Relaxed surfaces of InSeS (P21/c)

Miller indices refer to the conventional cell with roughly a = 5.5 Å, b = 8.8 Å, c = 6.8 Å, beta = 92.1°. A slab's termination, or an adsorbate's site, needn't be the most stable one. Unless it was free, the lattice is the bulk crystal's, which may come from another functional.

A (010) slab (8 In, 8 S and 8 Se atoms), relaxed in r2SCAN+rVV10 with the first 12 atoms held:
24
Lattice="5.4016 0 0 -0.2066 6.6873 0 0 0 29.9558" pbc="T T F"
S 0.888 0.586 11.458
Se 3.411 3.087 12.006
In -0.008 4.983 12.164
In 5.203 1.704 13.504
Se 1.784 3.6 13.662
S 4.307 6.101 14.21
S 4.41 2.757 15.746
Se 1.887 0.256 16.294
In 5.099 5.048 16.452
In 0.096 1.639 17.792
Se 3.308 6.431 17.95
S 0.785 3.93 18.498
S 4.491 2.87 7.122
Se 1.85 0.214 7.634
In 5.234 4.919 8.12
In 0.039 1.686 9.135
Se 3.303 6.413 9.285
S 0.933 3.861 10.053
S 1.036 0.517 19.902
Se 3.406 3.07 20.671
In -0.064 5.03 20.821
In 5.338 1.576 21.836
Se 1.747 3.558 22.322
S 4.387 6.213 22.834

A (12-1) slab (16 In, 16 S and 16 Se atoms), relaxed in r2SCAN+rVV10:
48
Lattice="8.4681 0 0 1.8404 12.0969 0 0 0 24.8682" pbc="T T F"
S 2.809 8.052 6.718
Se 4.018 4.33 7.224
S 8.491 5.195 7.158
In 9.239 7.457 7.92
Se 6.49 7.835 7.95
In 3.252 10.072 8.01
S 1.801 0.621 8.129
In 6.431 4.352 8.075
Se 6.518 1.556 8.263
In 3.838 2.084 8.381
Se 5.857 10.04 8.466
S 9.377 10.155 8.762
Se 7.182 1.518 10.548
S 6.401 4.723 10.602
Se 9.358 7.197 10.648
In 6.629 7.271 10.614
In 1.386 1.046 10.664
Se 1.422 4.876 10.767
S 3.583 2.201 10.865
In 8.979 10.977 11.082
S 6.674 10.043 11.175
Se 3.189 10.517 11.297
In 4.057 4.79 11.456
S 4.363 7.333 11.683
S 0.791 1.756 13.185
In 1.098 4.298 13.412
Se 3.806 10.669 13.571
S 8.789 11.143 13.693
In 6.484 10.209 13.786
S 1.572 6.888 14.004
Se 3.732 4.212 14.101
Se 4.264 1.891 14.22
In 3.769 8.042 14.205
In 6.993 1.817 14.254
S 7.222 4.366 14.266
Se 6.44 7.57 14.32
S 6.086 11.03 16.106
Se 9.606 11.145 16.402
In 1.316 7.005 16.487
Se 7.105 7.532 16.605
S 3.353 8.468 16.739
In 7.191 4.736 16.794
Se 7.132 1.253 16.918
In 4.383 1.631 16.948
In 3.743 11.113 16.858
Se 1.136 4.758 17.644
S 5.132 3.894 17.71
S 2.346 1.037 18.15
